Relaxed structures: amorphous Ge17Se74Te9

A learned potential made each cell by melting and quenching, and DFT then relaxed it at 0 K.

A cell of the glass, with its volume free (Ge17Se74Te9), relaxed in r2SCAN+rVV10:
100
Lattice="14.6456 0 0 0 14.6456 0 0 0 14.6456" pbc="T T T"
Se 0.909 2.066 0.065
Se 5.654 3.767 0.068
Te 7.486 8.559 0.199
Se 11.352 13.961 0.237
Se 2.717 6.06 0.314
Ge 5.067 6.06 0.348
Se 3.407 9.936 0.58
Se 7.89 3.908 0.729
Se 7.609 12.579 1.166
Ge 0.058 9.462 1.411
Se 14.191 11.774 1.624
Se 2.685 13.584 1.721
Se 11.483 4.596 1.818
Se 10.791 2.371 1.908
Se 12.911 7.993 1.921
Se 6.299 7.059 2.093
Se 2.672 3.2 2.416
Se 2.177 9.287 2.513
Se 14.361 0.708 3.024
Se 9.492 8.624 3.045
Se 9.546 10.975 2.96
Te 4.845 13.333 2.962
Se 5.959 0.973 3.082
Se 10.084 5.573 3.452
Ge 12.129 1.319 3.56
Se 11.084 13.816 3.798
Ge 1.102 2.382 4.008
Ge 4.246 2.364 3.989
Ge 11.734 8.437 3.962
Se 0.773 6.005 4.137
Se 5.343 4.428 4.434
Se 14.281 4.074 4.822
Se 6.515 9.93 4.755
Se 8.295 11.395 4.984
Se 7.476 3.721 5.12
Se 11.543 6.352 5.149
Se 12.223 10.418 5.163
Se 2.691 1.407 5.524
Se 1.258 9.25 5.675
Se 11.864 2.053 5.823
Se 7.547 8.036 5.772
Ge 11.835 14.304 6.006
Ge 1.016 6.945 6.307
Se 14.036 13.445 6.251
Ge 13.75 9.354 6.71
Se 4.771 13.251 6.802
Te 7.282 13.722 6.972
Se 7.574 3.943 7.435
Se 2.79 5.838 7.408
Se 4.154 9.208 7.419
Se 13.594 7.07 7.559
Se 10.488 13.443 7.785
Se 8.566 6.007 7.902
Te 6.187 7.469 7.893
Ge 4.931 11.297 8.166
Se 14.577 1.699 8.257
Se 10.459 9.376 8.497
Se 14.188 13.945 8.51
Se 14.159 10.72 8.63
Se 7.284 11.174 8.627
Se 4.041 1.55 8.777
Se 7.491 0.81 8.928
Se 10.756 2.894 8.965
Se 14.254 4.621 8.955
Ge 9.877 0.672 9.132
Ge 1.608 5.622 9.507
Se 4.69 3.644 9.55
Se 6.937 9.033 9.836
Ge 12.29 10 9.872
Se 3.301 11.287 9.924
Se 0.95 1.764 10.351
Se 1.209 7.802 10.498
Se 2.648 13.502 10.462
Se 4.729 14.624 10.476
Te 9.801 8.217 10.746
Se 3.144 4.584 11.039
Se 11.697 11.979 11.127
Se 12.387 8.053 11.213
Ge 10.091 2.698 11.251
Se 10.494 0.356 11.431
Se 7.719 2.653 11.547
Se 13.957 2.952 11.618
Se 7.346 4.972 11.626
Se 3.246 8.238 11.624
Se 13.671 12.077 12.38
Se 7.682 10.473 12.533
Se 10.959 4.205 12.836
Te 5.414 11.857 12.838
Te 2.873 1.474 13.244
Se 5.841 7.538 13.179
Se 13.692 1.442 13.404
Ge 8.813 5.065 13.481
Se 0.16 8.625 13.826
Te 9.367 12.343 13.845
Te 2.702 13.379 13.759
Ge 2.481 8.182 13.885
Se 9.611 7.263 13.993
Se 6.517 13.804 14.095
Ge 12.624 12.024 14.541
Se 10.875 10.369 14.572

A cell of the glass, with its volume free (Ge17Se74Te9), relaxed in r2SCAN+rVV10:
100
Lattice="14.711 0 0 0 14.711 0 0 0 14.711" pbc="T T T"
Se 7.09 13.054 0.092
Se 13.601 7.378 0.191
Se 1.394 4.29 0.331
Se 7.711 9.494 0.453
Se 12.847 3.311 0.576
Se 3.606 3.677 0.881
Se 4.508 5.865 0.926
Se 1.843 0.483 1.011
Se 11.507 9.771 0.994
Ge 9.652 8.238 1.114
Se 6.933 2.166 1.41
Te 4.256 14.437 1.375
Se 3.742 11.973 1.642
Se 10.48 11.747 1.77
Se 0.261 6.976 2.071
Te 14.648 10.745 2.235
Te 8.428 5.165 2.337
Te 13.558 1.899 2.604
Se 10.244 3.413 2.887
Te 3.513 7.144 2.905
Ge 8.426 1.95 3.275
Se 9.38 7.323 3.298
Se 1.077 12.523 3.505
Se 6.872 13.584 3.538
Se 0.835 3.13 3.622
Se 9.093 14.417 3.66
Se 14.523 8.579 3.753
Se 5.136 3.223 4.048
Se 5.736 7.289 4.111
Se 12.578 5.546 4.247
Te 12.115 12.131 4.993
Se 14.109 13.641 4.961
Se 7.217 2.748 5.156
Se 8.826 10.614 5.172
Ge 14.366 4.379 5.316
Se 5.696 14.309 5.421
Se 3.23 11.17 5.607
Se 5.473 10.48 5.755
Se 4.078 4.061 5.941
Se 11.125 5.634 6.094
Ge 5.26 6.145 6.13
Se 13.054 10.071 6.113
Se 0.957 6.089 6.38
Se 9.737 8.822 6.411
Ge 6.338 12.453 6.741
Se 13.567 2.677 6.751
Se 9.997 1.712 6.854
Se 8.705 12.263 6.875
Se 1.729 0.019 7.02
Se 7.391 5.708 7.139
Ge 11.443 3.571 7.231
Se 4.113 7.751 7.436
Se 2.148 10.692 7.686
Te 8.007 8.009 8.075
Se 3.183 1.327 8.331
Ge 13.177 10.741 8.4
Ge 1.38 12.837 8.458
Se 0.886 5.505 8.649
Se 6.514 1.881 8.681
Se 5.237 12.66 8.822
Se 13.725 12.987 8.783
Ge 8.87 1.571 8.946
Se 14.702 9.052 9.202
Se 10.929 4.55 9.346
Se 2.972 4.595 9.259
Se 11.281 8.154 9.373
Ge 4.196 6.616 9.491
Se 11.078 10.5 9.479
Ge 6.448 14.461 9.741
Se 8.805 14.066 9.81
Se 14.415 1.528 10.202
Ge 1.981 0.892 10.346
Se 6.408 6.019 10.262
Se 10.18 2.699 10.577
Se 2.255 13.248 10.639
Se 13.176 8.088 10.749
Se 3.286 8.312 10.892
Se 6.721 10.102 11.47
Se 14.708 5.162 11.802
Se 5.347 14.634 11.853
Ge 0.358 2.821 12.111
Se 2.674 2.169 12.211
Se 9.966 7.801 12.419
Ge 5.176 8.535 12.361
Se 6.044 6.333 12.584
Se 9.96 11.553 12.556
Se 6.584 1.707 12.699
Se 13.851 10.742 12.941
Ge 8.547 9.655 12.952
Te 2.057 5.896 13.114
Se 13.299 1.935 13.461
Se 0.334 8.832 13.652
Se 1.335 14.06 13.712
Se 3.193 11.22 14.166
Se 10.091 0.306 14.318
Se 9.579 6.393 14.326
Se 4.134 9.042 14.436
Te 13.89 12.813 14.441
Ge 7.741 0.6 14.483
Ge 9.448 12.709 14.542

A cell of the glass, with its volume free (Ge17Se74Te9), relaxed in r2SCAN+rVV10:
100
Lattice="14.5039 0 0 0 14.5039 0 0 0 14.5039" pbc="T T T"
Se 9.148 1.097 0.127
Se 1.934 2.89 0.053
Se 3.509 6.018 0.15
Ge 10.952 14.054 0.114
Se 1.71 13.828 0.477
Se 3.351 10.388 0.602
Se 4.056 3.687 0.669
Se 6.287 8.27 1.423
Se 10.234 2.69 1.495
Te 8.776 7.805 1.537
Te 12.086 9.671 1.845
Se 13.715 2.56 2.39
Se 13.838 6.212 2.402
Se 11.547 13.642 2.397
Se 14.147 11.185 2.544
Se 6.251 4.867 2.637
Te 5.14 0.921 2.685
Se 7.02 2.61 2.767
Ge 11.672 1.415 2.956
Se 1.189 9.535 3.052
Se 7.86 11.518 3.105
Se 12.551 7.892 3.589
Ge 13.15 4.42 3.77
Se 2.558 3.941 3.909
Se 3.979 7.446 4.062
Se 1.189 0.551 4.162
Se 7.781 13.602 4.171
Ge 4.551 5.153 4.308
Se 10.896 4.728 4.537
Se 7.166 10.091 4.828
Se 1.989 12.996 4.754
Te 11.135 10.375 5.108
Se 4.867 0.89 5.241
Se 9.182 8.82 5.244
Se 11.355 1.648 5.304
Ge 2.801 2.017 5.274
Se 0.537 8.993 5.264
Se 14.236 4.254 5.869
Se 9.281 13.185 6.054
Te 12.042 13.887 6.202
Se 5.537 4.805 6.425
Ge 3.643 7.884 6.378
Se 7.837 2.22 6.497
Se 2.378 9.894 6.46
Ge 12.089 4.883 6.651
Te 5.087 12.298 7.042
Se 1.015 12.822 7.064
Se 8.683 5.846 7.178
Se 14.393 0.282 7.279
Se 12.3 7.087 7.352
Se 5.778 8.319 7.409
Se 12.501 10.611 7.373
Se 8.157 0.155 7.548
Se 2.18 6.405 7.513
Se 2.431 2.49 7.585
Ge 3.615 4.553 7.804
Ge 9.012 3.633 8.046
Se 11.356 3.303 8.292
Se 3.3 13.359 8.322
Se 5.291 10.248 8.644
Te 10.055 7.196 8.855
Se 8.875 11.27 8.97
Ge 11.226 11.213 9.29
Se 1.005 8.924 9.922
Te 5.746 2.494 10.043
Se 4.366 4.644 10.05
Se 14.224 12.544 10.137
Se 11.99 13.261 10.233
Se 8.19 3.171 10.25
Se 14.374 6.896 10.312
Te 7.365 6.971 10.462
Se 6.353 13.563 10.506
Se 1.168 3.061 10.932
Se 11.788 9.578 10.962
Se 8.312 10.256 11.011
Se 2.047 0.894 11.099
Se 13.348 2.761 11.137
Ge 14.031 10.364 11.131
Se 8.381 14.185 11.552
Se 3.17 12.231 11.733
Se 10.73 5.161 12.169
Se 5.306 8.221 12.171
Se 0.494 6.322 12.481
Ge 8.737 6.433 12.536
Ge 8.465 12.057 12.608
Ge 5.186 13.211 12.592
Se 13.068 2.389 13.436
Se 12.985 0.031 13.482
Ge 2.634 0.921 13.457
Se 3.167 8.68 13.504
Se 14.414 10.645 13.478
Se 5.012 0.83 13.681
Se 13.286 7.382 13.699
Se 9.376 8.468 13.685
Se 7.268 5.076 13.848
Ge 1.994 11.815 13.778
Se 6.519 11.82 13.971
Se 10.393 11.83 13.984
Ge 5.676 6.82 14.08
Se 11.856 5.564 14.2

A cell of the glass, with its volume free (Ge17Se74Te9), relaxed in r2SCAN+rVV10:
100
Lattice="14.6677 0 0 0 14.6677 0 0 0 14.6677" pbc="T T T"
Ge 11.934 5.565 0.127
Se 14.425 11.127 0.056
Te 14.535 0.162 0.163
Se 5.714 12.563 0.272
Se 6.261 2.42 0.393
Se 7.756 8.59 0.603
Ge 4.453 10.593 0.587
Ge 1.136 9.296 0.669
Ge 10.805 0.182 0.818
Ge 4.59 1.068 1.443
Se 5.645 8.851 1.634
Se 2.662 2.434 1.76
Se 1.666 6.038 1.813
Se 14.617 7.646 1.913
Se 12.81 0.898 1.95
Se 8.8 14.64 2.049
Se 2.673 10.393 2.172
Se 11.432 5.889 2.448
Se 9.228 9.034 2.405
Se 8.8 12.382 2.669
Se 8.053 5.255 2.839
Se 5.74 0.108 3.291
Se 12.598 4.024 3.387
Se 1.996 13.411 3.549
Te 3.412 6.584 3.56
Se 5.99 4.752 3.845
Ge 8.511 7.35 3.939
Se 2.081 0.894 4.548
Se 0.662 9.436 4.644
Se 11.995 12.981 4.594
Ge 9.62 12.771 4.904
Te 10.33 1.826 4.992
Se 2.959 4.499 5.007
Ge 4.374 0.546 5.166
Se 7.079 3.114 5.298
Se 6.595 7.94 5.259
Te 6.598 10.489 5.333
Se 10.401 7.098 5.381
Se 13.029 4.621 5.619
Se 0.153 6.125 5.585
Ge 2.238 12.479 5.755
Te 12.528 0.48 5.877
Se 8.759 0.032 5.986
Se 13.789 8.32 5.967
Se 2.475 10.149 6.034
Se 8.84 11.057 6.402
Se 5.396 2.207 6.598
Se 4.316 13.32 6.607
Se 9.185 5.701 6.851
Se 0.442 13.577 6.896
Se 12.25 10.746 7.09
Ge 3.156 5.136 7.319
Se 5.435 5.529 7.942
Se 1.787 6.955 8.054
Se 2.356 3.066 8.214
Se 5.143 7.867 8.207
Ge 14.047 11.914 8.172
Se 13.436 4.878 8.937
Se 10.013 6.378 8.951
Se 12.104 9.291 9.03
Se 9.823 8.736 9.136
Se 6.749 13.423 9.25
Te 7.569 2.555 9.29
Se 0.91 10.543 9.365
Se 3.354 7.749 9.694
Ge 0.685 3.711 9.76
Se 13.075 13.086 9.969
Se 5.188 11.941 10.199
Te 2.037 0.185 10.312
Se 14.521 1.578 10.435
Se 5.337 1.889 10.373
Te 6.718 9.919 10.465
Se 12.295 4.107 10.844
Se 10.157 14.594 10.801
Ge 0.025 11.85 11.18
Ge 8.169 13.333 11.184
Se 4.686 3.946 11.273
Se 7.514 6.671 11.32
Se 8.638 3.456 11.383
Se 1.325 5.156 11.591
Se 8.409 11.112 12.019
Se 1.653 13.29 12.247
Te 9.829 7.316 12.25
Ge 9.106 1.361 12.394
Ge 13.793 5.086 12.457
Se 13.54 10.396 12.683
Se 5.778 7.374 12.769
Se 7.274 14.64 12.943
Se 12.811 14.348 13.019
Se 3.522 10.229 13.086
Se 12.953 7.178 13.309
Se 2.355 8.258 13.585
Ge 4.824 3.726 13.668
Se 9.683 5.438 14.03
Se 2.592 3.001 14.123
Se 11.303 12.95 14.17
Se 10.319 2.148 14.258
Se 13.527 3.827 14.456
Se 5.703 5.767 14.505
Se 3.9 14.018 14.583

A cell of the glass, with its volume free (Ge17Se74Te9), relaxed in r2SCAN+rVV10:
100
Lattice="14.6038 0 0 0 14.6038 0 0 0 14.6038" pbc="T T T"
Se 11.848 10.114 0.113
Ge 11.759 0.179 0.191
Te 9.057 8.748 0.188
Ge 11.931 3.665 0.311
Se 0.962 10.256 0.434
Se 6.849 14.131 0.485
Se 14.234 6.67 0.794
Ge 13.678 8.974 1.082
Se 9.887 3.15 1.434
Se 8.245 10.853 1.378
Se 13.703 14.072 1.421
Se 13.947 3.346 1.586
Ge 4.233 10.584 1.755
Se 10.409 0.915 2.035
Se 2.403 9.081 1.986
Se 5.249 4.924 2.122
Se 3.671 12.858 2.429
Se 12.743 6.135 2.595
Ge 5.832 13.8 2.6
Se 2.218 2.333 3.067
Se 5.889 9.482 3.066
Te 12.678 8.597 3.437
Se 5.3 1.345 3.539
Ge 3.37 4.424 3.475
Se 1.619 6.007 3.617
Se 11.562 11.928 3.575
Se 13.084 2.581 3.665
Se 7.466 2.293 3.88
Se 4.36 8.01 4.098
Ge 6.384 4.418 4.161
Se 7.273 12.939 4.34
Se 9.003 9.318 4.58
Ge 0.589 2.831 4.733
Se 7.994 6.057 4.729
Se 12.615 13.685 4.718
Se 2.733 11.037 5.149
Se 0.398 10.473 5.359
Ge 10.487 10.947 5.509
Se 4.481 4.177 5.579
Se 0.978 5.01 5.656
Se 1.635 14.015 5.787
Se 5.631 12.662 5.963
Se 10.228 3.827 6.135
Se 3.681 9.133 6.101
Ge 14.313 12.612 6.087
Se 7.307 9.561 6.234
Se 12.269 9.636 6.422
Se 0.66 1.415 6.656
Ge 7.16 7.223 6.667
Te 4.78 0.463 6.865
Se 10.546 1.674 7.048
Se 9.687 12.494 7.015
Te 7.522 0.998 7.435
Se 5.114 6.406 7.645
Se 6.829 3.454 7.945
Se 13.592 3.926 7.995
Ge 8.968 4.517 8.046
Se 8.837 6.857 8.303
Se 13.595 12.764 8.4
Ge 12.383 10.703 8.514
Se 3.924 11.143 8.663
Se 14.496 5.891 8.78
Se 6.216 11.456 9.116
Te 9.892 10.743 9.269
Se 4.174 0.434 9.433
Ge 11.107 2.027 9.385
Se 1.992 14.26 9.591
Se 13.458 2.219 9.73
Se 12.474 7.267 9.68
Se 13.83 9.191 9.697
Se 5.295 7.449 9.818
Se 3.05 8.083 10.037
Se 10.044 0.074 10.115
Se 10.122 4.074 10.058
Te 2.477 11.951 10.617
Se 2.422 4.077 10.671
Se 6.751 10.183 11.027
Te 10.449 8.694 11.281
Te 12.121 13.583 11.302
Ge 2.386 6.309 11.514
Se 6.046 3.365 11.706
Se 13.656 4.952 12.062
Se 7.911 11.913 12.163
Se 0.282 6.993 12.409
Se 12.472 9.76 12.441
Ge 3.804 3.281 12.494
Se 14.546 12.37 12.632
Se 3.305 1.032 12.917
Se 8.16 5.991 12.923
Te 0.739 1.631 12.999
Se 12.218 1.922 13.268
Se 11.697 5.421 13.262
Se 3.888 6.551 13.346
Se 10.786 13.114 13.439
Se 7.401 3.861 13.554
Se 6.806 7.658 13.922
Se 4.825 10.697 14.049
Se 0.68 13.876 14.222
Se 3.025 4.6 14.325
Ge 6.881 11.875 14.303

A cell of the glass, with its volume free (Ge17Se74Te9), relaxed in r2SCAN+rVV10:
100
Lattice="14.5735 0 0 0 14.5735 0 0 0 14.5735" pbc="T T T"
Se 8.347 9.983 0.025
Se 8.711 6.462 0.1
Ge 7.022 1.326 0.309
Se 9.343 0.78 0.363
Se 5.571 7.387 0.474
Se 14.24 7.945 0.557
Ge 0.653 1.297 0.903
Ge 14.115 10.329 0.895
Se 2.936 0.679 0.957
Se 4.003 9.121 0.982
Se 10.046 2.916 1.076
Se 1.682 11.095 1.642
Se 4.016 3.93 1.745
Te 1.74 5.046 1.781
Se 13.847 14.233 1.944
Se 11.791 5.392 2.063
Se 0.077 3.16 2.305
Ge 9.627 6.326 2.298
Se 6.235 1.553 2.51
Te 5.161 6.032 2.614
Se 12.527 10.891 2.592
Se 13.406 7.118 2.654
Ge 1.094 13.031 2.908
Se 9.711 8.55 3.164
Se 2.96 14.479 3.17
Se 7.385 8.922 3.264
Te 7.825 14.342 3.496
Se 8.202 5.11 3.787
Se 0.986 8.65 3.885
Se 4.572 11.557 3.957
Ge 13.982 10.399 4.433
Se 10.864 2.595 4.616
Se 4.204 9.378 4.811
Se 10.121 12.326 5.013
Se 0.68 12.309 5.114
Se 3.387 2.848 5.436
Ge 9.817 4.574 5.421
Te 1.576 4.909 5.503
Ge 6.467 9.075 5.489
Se 5.102 4.437 5.591
Se 6.518 0.008 5.658
Se 14.428 1.557 5.741
Se 11.472 6.301 5.719
Se 11.85 13.659 5.697
Se 0.748 7.573 6.027
Ge 5.458 12.474 5.969
Se 3.637 6.309 6.123
Se 10.516 10.224 6.206
Ge 12.387 2.662 6.388
Se 12.791 10.161 6.547
Se 6.857 7.064 6.698
Se 13.053 4.931 6.845
Se 7.072 10.923 6.852
Se 3.578 12.872 7.406
Se 8.758 4.223 7.463
Se 0.091 0.185 7.644
Ge 11.061 14.24 7.902
Se 8.752 13.797 8.201
Se 5.748 1.473 8.543
Se 11.521 1.928 8.464
Te 9.815 6.381 8.687
Se 5.8 7.75 8.749
Te 14.336 7.519 8.929
Se 1.418 9.476 8.909
Te 3.904 6.066 9.154
Ge 4.528 14.115 9.186
Se 0.04 1.721 9.413
Se 11.947 12.767 9.563
Se 2.294 2.157 9.843
Se 8.852 10.288 10.028
Se 0.374 11.276 9.954
Ge 9.626 12.564 10.028
Te 11.09 9.108 10.083
Se 6.069 12.681 10.309
Se 0.495 5.614 10.486
Se 6.444 2.02 10.732
Te 8.085 5.827 10.709
Se 2.961 0.154 10.875
Se 12.792 5.103 11.114
Ge 7.002 14.416 11.63
Se 9.748 4.071 11.756
Se 4.697 6.026 11.795
Se 9.28 13.824 12.019
Se 5.685 9.11 12.086
Ge 1.021 10.856 12.215
Se 11.002 8.241 12.511
Se 1.657 8.591 12.481
Se 3.514 4.22 12.661
Se 3.059 11.906 12.855
Se 0.236 1.398 13.149
Se 6.834 10.923 13.086
Ge 3.666 9.638 13.271
Se 12.675 2.31 13.409
Se 12.855 4.659 13.42
Se 13.616 11.464 13.428
Se 1.53 4.968 13.55
Se 10.511 10.205 13.686
Se 5.875 14.201 13.734
Se 6.688 3.379 13.774
Ge 8.932 4.204 13.968
